Relaxed crystal structures

BaNi2Si2 (I4/mmm), relaxed in r2SCAN:
{"group": "I4/mmm", "cell": {"a": 4.074, "c": 11.72}, "sites": [["Ba", "2a", 0, 0, 0], ["Ni", "4d", 0, 0.5, 0.25], ["Si", "4e", 0, 0, 0.3328]]}

SrNi2B2 (I4/mmm), relaxed in r2SCAN:
{"group": "I4/mmm", "cell": {"a": 3.567, "c": 10.81}, "sites": [["Sr", "2a", 0, 0, 0], ["Ni", "4d", 0, 0.5, 0.25], ["B", "4e", 0, 0, 0.332]]}

LaNi2Be2 (I4/mmm), relaxed in r2SCAN:
{"group": "I4/mmm", "cell": {"a": 3.822, "c": 9.947}, "sites": [["La", "2a", 0, 0, 0], ["Be", "4d", 0, 0.5, 0.25], ["Ni", "4e", 0, 0, 0.3655]]}

LaNi2Be2 (I4/mmm), relaxed in r2SCAN:
{"group": "I4/mmm", "cell": {"a": 3.833, "c": 10.073}, "sites": [["La", "2a", 0, 0, 0], ["Ni", "4d", 0, 0.5, 0.25], ["Be", "4e", 0, 0, 0.3468]]}

BaNi2B2 (I4/mmm), relaxed in r2SCAN:
{"group": "I4/mmm", "cell": {"a": 3.613, "c": 11.58}, "sites": [["Ba", "2a", 0, 0, 0], ["Ni", "4d", 0, 0.5, 0.25], ["B", "4e", 0, 0, 0.3218]]}
